Relaxed structures from a DFT study of In on Hf's site in HfZrO4 (P21)

They can include metastable forms and reference structures, such as a clean host or a free molecule. Learned potentials proposed many of the starting structures, and made any amorphous part.

A periodic cell (Hf15InO64Zr16, charge +1), relaxed in HSE06:
96
Lattice="-0.0046 0 10.5321 10.0993 0 5.2652 -0.0023 10.1551 5.266" pbc="T T T"
Zr 1.116 2.674 2.547
O 2.322 0.842 2.84
O 2.845 3.359 3.414
O 0.12 1.316 3.896
O 5.202 1.266 3.88
O 0.181 6.345 3.856
O 0.162 3.839 4.06
O 2.673 0.785 4.267
O 7.922 0.716 4.579
O 2.848 5.864 4.553
Hf 3.916 2.629 5.11
Hf 1.191 5.09 5.441
Hf 6.24 0.004 5.47
O 2.2 3.292 5.973
O 7.237 3.252 5.956
O 2.3 8.454 6.082
O 4.827 1.266 6.445
O 10.094 1.287 6.528
O 4.871 6.322 6.455
O 4.863 3.807 6.662
O 2.197 0.753 7.053
O 7.252 0.747 7.18
O 2.185 5.822 7.177
O 7.225 5.762 7.167
Zr 1.173 2.546 7.729
Zr 6.238 2.553 7.729
Zr 6.295 7.539 7.722
Zr 1.199 7.637 7.72
Zr 8.947 0.007 8.04
Zr 4.113 9.992 8.028
Zr 3.848 0.007 8.072
Zr 3.865 5.093 8.065
Zr 8.913 5.107 8.076
O 2.85 3.288 8.618
O 7.915 3.271 8.613
O 2.933 8.307 8.629
O 7.92 8.31 8.604
O 0.107 1.3 9.031
O 5.23 1.272 9.098
O 0.19 6.345 9.108
O 5.226 6.343 9.118
O 0.181 3.807 9.336
O 5.229 3.812 9.312
O 0.196 8.895 9.287
O 5.275 8.876 9.34
O 7.902 0.731 9.822
O 2.856 0.789 9.811
O 2.858 5.8 9.838
O 7.89 5.814 9.817
Hf 3.853 2.548 10.355
Hf 8.89 2.548 10.366
Hf 3.854 7.597 10.382
Hf 8.918 7.613 10.372
Hf 1.165 5.074 10.696
Hf 6.213 5.071 10.702
Hf 1.027 10.133 10.748
O 7.208 3.256 11.248
O 2.179 8.388 11.238
O 7.228 8.354 11.24
O 2.186 3.246 11.31
O 4.804 1.219 11.731
O 4.862 6.339 11.739
O 9.928 6.343 11.733
O 9.842 1.268 11.75
O 9.92 3.804 11.942
O 9.889 8.856 11.934
O 4.855 3.797 11.954
O 4.861 8.889 11.953
O 2.164 5.809 12.447
O 7.231 5.794 12.444
O 7.148 0.694 12.471
Zr 6.222 2.54 12.999
Zr 1.163 7.62 12.993
Zr 6.234 7.615 12.994
Zr 8.867 0.002 13.326
Zr 3.855 5.096 13.323
Zr 8.919 5.073 13.326
O 7.913 3.249 13.883
O 2.839 8.367 13.891
O 7.918 8.354 13.864
O 5.229 6.348 14.373
O 0.135 8.851 14.509
O 5.237 3.819 14.583
O 5.218 8.889 14.58
O 7.91 5.816 15.073
Hf 8.946 2.512 15.633
Hf 3.867 7.613 15.623
Hf 8.919 7.601 15.591
In 1.139 10.092 15.83
Hf 6.238 5.072 15.943
Hf 6.238 10.14 15.926
O 7.266 8.333 16.485
O 9.907 6.361 17
O 9.878 3.84 17.211
O 4.965 8.816 17.189
O 9.888 8.896 17.174

A periodic cell (Hf15InO64Zr16, charge -1), relaxed in HSE06:
96
Lattice="-0.0046 0 10.5321 10.0993 0 5.2652 -0.0023 10.1551 5.266" pbc="T T T"
O 2.208 0.767 1.958
Zr 1.176 2.542 2.448
Zr 3.863 0.012 2.793
O 2.875 3.262 3.342
O 5.224 1.28 3.847
O 0.19 1.28 3.858
O 0.181 6.355 3.857
O 0.182 3.818 4.06
O 2.871 0.733 4.577
O 7.889 0.737 4.557
O 2.872 5.789 4.565
Hf 3.867 2.543 5.094
Hf 1.173 0.008 5.427
Hf 6.221 0.001 5.435
Hf 1.177 5.08 5.44
O 2.181 3.266 5.964
O 7.24 3.271 5.97
O 2.203 8.222 6
O 4.854 1.278 6.476
O 9.865 1.3 6.514
O 4.86 6.348 6.475
O 4.869 3.813 6.685
O 2.157 0.717 7.191
O 7.202 0.705 7.196
O 2.149 5.751 7.216
O 7.218 5.796 7.193
Zr 1.172 2.544 7.739
Zr 6.235 2.543 7.73
Zr 1.177 7.619 7.726
Zr 6.228 7.627 7.734
Zr 8.931 0.015 8.045
Zr 3.856 0.014 8.075
Zr 3.862 5.08 8.072
Zr 8.917 5.091 8.069
O 2.873 3.267 8.603
O 7.927 3.26 8.601
O 2.868 8.348 8.62
O 7.916 8.332 8.608
O 0.106 1.325 9.053
O 5.25 1.28 9.116
O 0.167 6.359 9.125
O 5.225 6.357 9.117
O 0.185 3.83 9.331
O 5.231 3.816 9.329
O 0.182 8.899 9.317
O 5.236 8.89 9.323
O 7.915 0.737 9.818
O 2.904 0.766 9.793
O 2.854 5.827 9.829
O 7.908 5.813 9.826
Hf 3.858 2.535 10.361
Hf 8.924 2.541 10.358
Hf 3.867 7.626 10.364
Hf 8.931 7.632 10.368
Hf 6.226 0.009 10.692
Hf 1.168 5.096 10.709
Hf 6.223 5.083 10.703
O 2.194 3.304 11.238
O 7.24 3.279 11.235
O 7.224 8.345 11.232
O 2.18 8.354 11.243
O 4.875 1.283 11.732
O 9.91 1.275 11.716
O 9.898 6.333 11.74
O 4.854 6.351 11.737
O 9.913 3.807 11.949
O 4.859 8.889 11.942
O 4.877 3.818 11.957
O 9.882 8.852 11.959
O 7.218 0.728 12.448
O 2.163 5.809 12.466
O 7.216 5.8 12.457
Zr 6.232 2.547 13.001
Zr 1.167 7.644 13.006
Zr 6.226 7.627 12.995
Zr 8.912 0.014 13.325
Zr 3.854 5.079 13.329
Zr 8.911 5.085 13.335
O 7.912 3.278 13.876
O 2.872 8.337 13.879
O 7.913 8.335 13.875
O 5.227 6.348 14.378
O 5.231 3.813 14.595
O 0.164 8.89 14.551
O 5.237 8.895 14.582
O 7.902 5.819 15.096
Hf 8.933 2.527 15.629
Hf 3.871 7.608 15.623
Hf 8.915 7.632 15.621
Hf 6.224 5.073 15.968
In 1.206 10.117 15.966
O 7.23 8.355 16.506
O 9.899 6.37 17.013
O 9.918 3.837 17.208
O 4.862 8.897 17.206
O 9.904 8.901 17.195

A periodic cell (Hf15InO64Zr16, net moment 1 μB), relaxed in HSE06:
96
Lattice="-0.0046 0 10.5321 10.0993 0 5.2652 -0.0023 10.1551 5.266" pbc="T T T"
O 2.201 0.757 1.923
Zr 1.178 2.541 2.452
Zr 3.854 0.001 2.794
O 2.875 3.264 3.342
O 5.216 1.275 3.818
O 0.189 1.277 3.865
O 0.187 6.351 3.855
O 0.185 3.816 4.053
O 2.856 0.734 4.586
O 7.899 0.747 4.553
O 2.87 5.792 4.562
Hf 3.868 2.543 5.084
Hf 1.165 -0.001 5.436
Hf 1.174 5.075 5.435
O 2.186 3.263 5.974
O 7.243 3.268 5.97
O 2.197 8.243 5.997
O 4.869 1.26 6.44
O 9.837 1.302 6.534
O 4.858 6.341 6.473
O 4.869 3.798 6.682
O 7.186 0.688 7.2
O 2.153 5.75 7.213
O 7.224 5.803 7.186
O 2.189 0.727 7.285
Zr 6.242 2.532 7.723
Zr 1.164 2.567 7.743
Zr 1.176 7.61 7.733
Zr 6.227 7.628 7.731
Zr 8.915 0.019 8.068
Zr 3.871 5.082 8.052
Zr 8.923 5.089 8.058
O 2.882 3.241 8.628
O 7.929 3.257 8.597
O 2.86 8.344 8.622
O 7.905 8.35 8.611
O 0.129 1.322 9.078
O 5.19 1.286 9.102
O 0.174 6.363 9.131
O 5.226 6.358 9.109
O 0.191 3.836 9.322
O 5.255 3.839 9.32
O 0.18 8.905 9.336
O 5.224 8.889 9.322
O 2.814 0.79 9.786
O 7.898 0.752 9.82
O 2.865 5.81 9.823
O 7.914 5.814 9.815
Hf 8.927 2.547 10.357
Hf 3.915 2.641 10.382
Hf 3.866 7.61 10.355
Hf 8.924 7.616 10.361
Hf 6.222 0.006 10.693
Hf 1.173 5.098 10.713
Hf 6.242 5.1 10.7
Hf 6.237 10.144 10.675
O 2.207 3.313 11.246
O 7.235 3.281 11.23
O 7.227 8.334 11.227
O 2.2 8.374 11.257
O 4.827 1.271 11.683
O 9.928 1.279 11.729
O 4.863 6.349 11.735
O 9.906 6.332 11.739
O 4.877 3.82 11.944
O 9.906 3.811 11.941
O 4.88 8.871 11.931
O 9.858 8.838 11.981
O 7.208 0.735 12.446
O 2.174 5.823 12.459
O 7.227 5.801 12.454
Zr 6.244 2.549 13
Zr 1.176 7.648 13.016
Zr 6.248 7.609 12.999
Zr 8.916 0.016 13.327
Zr 3.855 5.088 13.332
Zr 8.923 5.091 13.335
Zr 3.93 10.125 13.254
O 7.916 3.276 13.872
O 2.883 8.347 13.88
O 7.912 8.337 13.888
O 5.231 6.35 14.379
O 5.235 3.813 14.587
O 0.149 8.886 14.559
O 5.228 8.906 14.581
O 7.904 5.817 15.092
Hf 8.938 2.54 15.629
Hf 3.865 7.602 15.623
Hf 8.915 7.626 15.633
Hf 6.227 5.07 15.967
In 1.096 10.085 16.021
O 7.229 8.363 16.505
O 9.907 6.37 17.016
O 9.928 3.833 17.201
O 4.856 8.894 17.208
O 9.91 8.902 17.206

A periodic cell (Hf15InO64Zr16, charge +1), relaxed in DD-RSH-CAM:
96
Lattice="-0.0046 0 10.5321 10.0993 0 5.2652 -0.0023 10.1551 5.266" pbc="T T T"
O 0.006 1.286 1.244
Zr 1.113 2.665 2.558
O 2.346 0.867 2.868
O 2.824 3.386 3.433
O 0.162 6.331 3.83
O 0.102 1.302 3.872
O 5.194 1.259 3.858
O 0.151 3.823 4.074
O 2.667 0.809 4.276
O 2.826 5.885 4.534
O 7.906 0.728 4.559
Hf 3.915 2.62 5.114
Hf 1.199 5.074 5.438
O 2.223 3.312 5.997
O 7.253 3.27 5.974
O 2.321 8.477 6.104
O 4.849 1.261 6.429
O 4.889 6.313 6.435
O 4.876 3.796 6.678
O 2.215 0.773 7.042
O 7.25 5.787 7.147
O 7.274 0.771 7.162
O 2.21 5.853 7.158
Zr 1.18 2.533 7.734
Zr 6.24 2.54 7.735
Zr 6.3 7.525 7.727
Zr 1.199 7.625 7.722
Zr 4.106 9.977 8.032
Zr 3.86 5.08 8.059
Zr 8.908 5.091 8.07
O 2.829 3.313 8.634
O 7.894 3.294 8.627
O 2.908 8.33 8.647
O 7.896 8.335 8.617
O 0.087 1.296 9.012
O 5.214 1.264 9.08
O 0.173 6.335 9.084
O 5.209 6.337 9.095
O 5.214 3.807 9.327
O 0.178 8.887 9.301
O 0.162 3.8 9.357
O 5.25 8.872 9.361
O 2.837 0.812 9.786
O 7.879 0.752 9.805
O 2.841 5.816 9.818
O 7.868 5.835 9.792
Hf 3.848 2.535 10.353
Hf 8.882 2.528 10.367
Hf 3.847 7.583 10.384
Hf 8.913 7.6 10.372
Hf 1.172 5.062 10.696
Hf 6.218 5.057 10.7
Hf 1.037 10.115 10.747
Hf 6.244 10.146 10.735
O 2.201 3.259 11.328
O 7.227 3.276 11.265
O 2.196 8.402 11.254
O 7.245 8.368 11.255
O 4.813 1.206 11.717
O 9.862 1.257 11.732
O 4.88 6.332 11.719
O 9.947 6.334 11.709
O 4.871 3.786 11.974
O 9.939 3.792 11.963
O 9.898 8.844 11.952
O 4.878 8.881 11.978
O 2.187 5.834 12.43
O 7.253 5.817 12.427
O 7.173 0.722 12.452
Zr 6.229 2.531 13.004
Zr 1.167 7.609 13
Zr 6.238 7.603 12.999
Zr 3.85 5.088 13.316
Zr 8.916 5.059 13.318
Zr 8.936 10.148 13.301
Zr 3.842 10.152 13.333
O 7.893 3.272 13.896
O 2.822 8.39 13.905
O 7.895 8.378 13.88
O 5.213 6.338 14.349
O 0.119 8.841 14.524
O 5.222 3.814 14.598
O 5.198 8.882 14.605
O 7.892 5.833 15.051
Hf 8.937 2.498 15.634
Hf 3.861 7.599 15.627
Hf 8.914 7.588 15.589
In 1.144 10.085 15.823
Hf 6.245 5.06 15.939
Hf 6.242 10.126 15.928
O 7.286 8.353 16.504
O 9.927 6.357 16.977
O 9.894 3.834 17.23
O 4.983 8.803 17.213
O 9.908 8.887 17.192
Zr 8.862 10.146 18.584

A periodic cell (Hf15InO64Zr16, charge -1), relaxed in DD-RSH-CAM:
96
Lattice="-0.0046 0 10.5321 10.0993 0 5.2652 -0.0023 10.1551 5.266" pbc="T T T"
O 2.236 0.791 1.94
Zr 1.18 2.526 2.449
O 2.851 3.286 3.359
O 0.173 1.271 3.834
O 5.207 1.272 3.823
O 0.164 6.346 3.834
O 0.163 3.81 4.081
O 7.869 0.757 4.54
O 2.852 5.811 4.549
O 2.852 0.753 4.56
Hf 3.863 2.529 5.095
Hf 1.182 5.065 5.438
O 2.201 3.286 5.981
O 7.259 3.29 5.987
O 2.223 8.248 6.019
O 4.872 1.269 6.454
O 9.887 1.291 6.492
O 4.879 6.34 6.453
O 4.887 3.805 6.709
O 2.18 0.741 7.173
O 7.225 0.729 7.179
O 2.173 5.774 7.199
O 7.242 5.82 7.177
Zr 1.175 2.529 7.739
Zr 6.238 2.527 7.732
Zr 1.183 7.605 7.726
Zr 6.232 7.613 7.737
Zr 8.931 0.001 8.039
Zr 3.851 0 8.074
Zr 3.859 5.066 8.07
Zr 8.913 5.077 8.067
Zr 3.858 10.152 8.059
O 2.848 3.291 8.62
O 7.903 3.284 8.617
O 2.844 8.373 8.638
O 7.891 8.357 8.625
O 0.086 1.321 9.028
O 5.232 1.27 9.092
O 5.207 6.349 9.094
O 0.15 6.351 9.101
O 0.163 8.89 9.338
O 5.217 8.882 9.345
O 0.165 3.822 9.353
O 5.211 3.808 9.351
O 2.877 0.783 9.774
O 7.896 0.756 9.799
O 2.834 5.847 9.812
O 7.889 5.835 9.81
Hf 3.851 2.519 10.363
Hf 8.919 2.526 10.359
Hf 3.862 7.612 10.366
Hf 8.929 7.621 10.37
Hf 1.172 5.082 10.708
Hf 6.228 5.069 10.701
Hf 1.175 10.148 10.69
Hf 6.223 10.142 10.701
O 7.243 8.365 11.249
O 2.213 3.324 11.256
O 7.26 3.299 11.252
O 2.199 8.374 11.261
O 4.894 1.275 11.71
O 9.929 1.267 11.693
O 4.874 6.343 11.715
O 9.918 6.324 11.719
O 4.895 3.81 11.981
O 9.93 3.799 11.972
O 9.897 8.839 11.983
O 4.876 8.881 11.966
O 7.243 0.753 12.43
O 7.24 5.824 12.441
O 2.187 5.834 12.45
Zr 6.235 2.532 13.002
Zr 1.169 7.632 13.009
Zr 6.23 7.614 12.998
Zr 3.85 5.065 13.328
Zr 8.908 5.071 13.332
O 7.888 3.302 13.892
O 2.849 8.36 13.894
O 7.89 8.361 13.891
O 5.208 6.34 14.355
O 5.212 3.806 14.617
O 0.147 8.883 14.57
O 5.217 8.888 14.604
O 7.883 5.84 15.078
Hf 8.928 2.511 15.631
Hf 3.864 7.595 15.625
Hf 8.91 7.618 15.621
Hf 6.23 5.059 15.967
In 1.207 10.101 15.969
Hf 6.23 10.151 15.955
O 7.25 8.375 16.523
O 9.918 6.363 16.992
O 9.936 3.83 17.233
O 4.882 8.89 17.231
O 9.922 8.893 17.217
Zr 8.907 10.154 18.59

A periodic cell (Hf15InO64Zr16, net moment 1 μB), relaxed in DD-RSH-CAM:
96
Lattice="-0.0046 0 10.5321 10.0993 0 5.2652 -0.0023 10.1551 5.266" pbc="T T T"
O 2.222 0.776 1.909
Zr 1.184 2.525 2.455
O 2.854 3.287 3.358
O 0.17 1.27 3.843
O 5.199 1.268 3.794
O 0.169 6.343 3.831
O 0.166 3.808 4.073
O 7.883 0.768 4.536
O 2.851 5.815 4.544
O 2.839 0.753 4.567
Hf 3.864 2.529 5.086
Hf 1.179 5.062 5.43
O 2.205 3.284 5.99
O 7.263 3.286 5.986
O 2.214 8.268 6.017
O 4.886 1.248 6.419
O 9.854 1.29 6.516
O 4.874 6.333 6.451
O 4.887 3.789 6.705
O 7.207 0.711 7.183
O 2.175 5.771 7.197
O 7.246 5.827 7.17
O 2.206 0.749 7.267
Zr 6.245 2.517 7.724
Zr 1.17 2.553 7.741
Zr 1.183 7.593 7.737
Zr 6.232 7.616 7.734
Zr 3.867 5.066 8.049
Zr 8.91 0.005 8.067
Zr 8.918 5.074 8.054
Zr 3.847 10.144 8.056
O 2.865 3.254 8.649
O 7.906 3.28 8.611
O 2.838 8.366 8.639
O 7.883 8.375 8.627
O 0.117 1.316 9.057
O 5.164 1.28 9.075
O 0.156 6.354 9.109
O 5.207 6.351 9.084
O 0.175 3.828 9.34
O 5.24 3.836 9.343
O 5.206 8.882 9.341
O 0.162 8.897 9.357
O 2.796 0.794 9.796
O 7.877 0.773 9.801
O 2.846 5.828 9.806
O 7.897 5.835 9.796
Hf 8.919 2.534 10.358
Hf 3.919 2.638 10.392
Hf 3.862 7.596 10.356
Hf 8.918 7.602 10.364
Hf 1.178 5.083 10.711
Hf 6.252 5.091 10.699
Hf 1.171 10.142 10.701
Hf 6.245 10.129 10.671
O 7.253 3.302 11.247
O 7.246 8.353 11.244
O 2.228 3.332 11.264
O 2.221 8.393 11.274
O 4.848 1.267 11.664
O 9.944 1.274 11.708
O 4.882 6.341 11.714
O 9.925 6.324 11.718
O 4.894 3.812 11.963
O 9.923 3.804 11.961
O 9.871 8.824 12.008
O 4.897 8.864 11.952
O 7.233 0.757 12.43
O 2.195 5.848 12.442
O 7.251 5.825 12.438
Zr 6.25 2.534 13.004
Zr 1.18 7.636 13.019
Zr 6.253 7.596 13.002
Zr 3.918 10.11 13.243
Zr 8.915 0.003 13.325
Zr 3.848 5.076 13.33
Zr 8.92 5.077 13.332
O 7.895 3.299 13.887
O 2.861 8.37 13.894
O 7.888 8.362 13.905
O 5.212 6.344 14.356
O 5.217 3.807 14.606
O 0.132 8.878 14.581
O 5.206 8.902 14.599
O 7.885 5.837 15.073
Hf 8.936 2.526 15.629
Hf 3.858 7.594 15.624
Hf 8.909 7.613 15.635
Hf 6.233 5.056 15.966
In 1.089 10.064 16.037
Hf 6.224 10.148 15.957
O 7.248 8.383 16.522
O 9.925 6.362 16.994
O 9.947 3.824 17.224
O 4.876 8.887 17.231
O 9.929 8.894 17.229
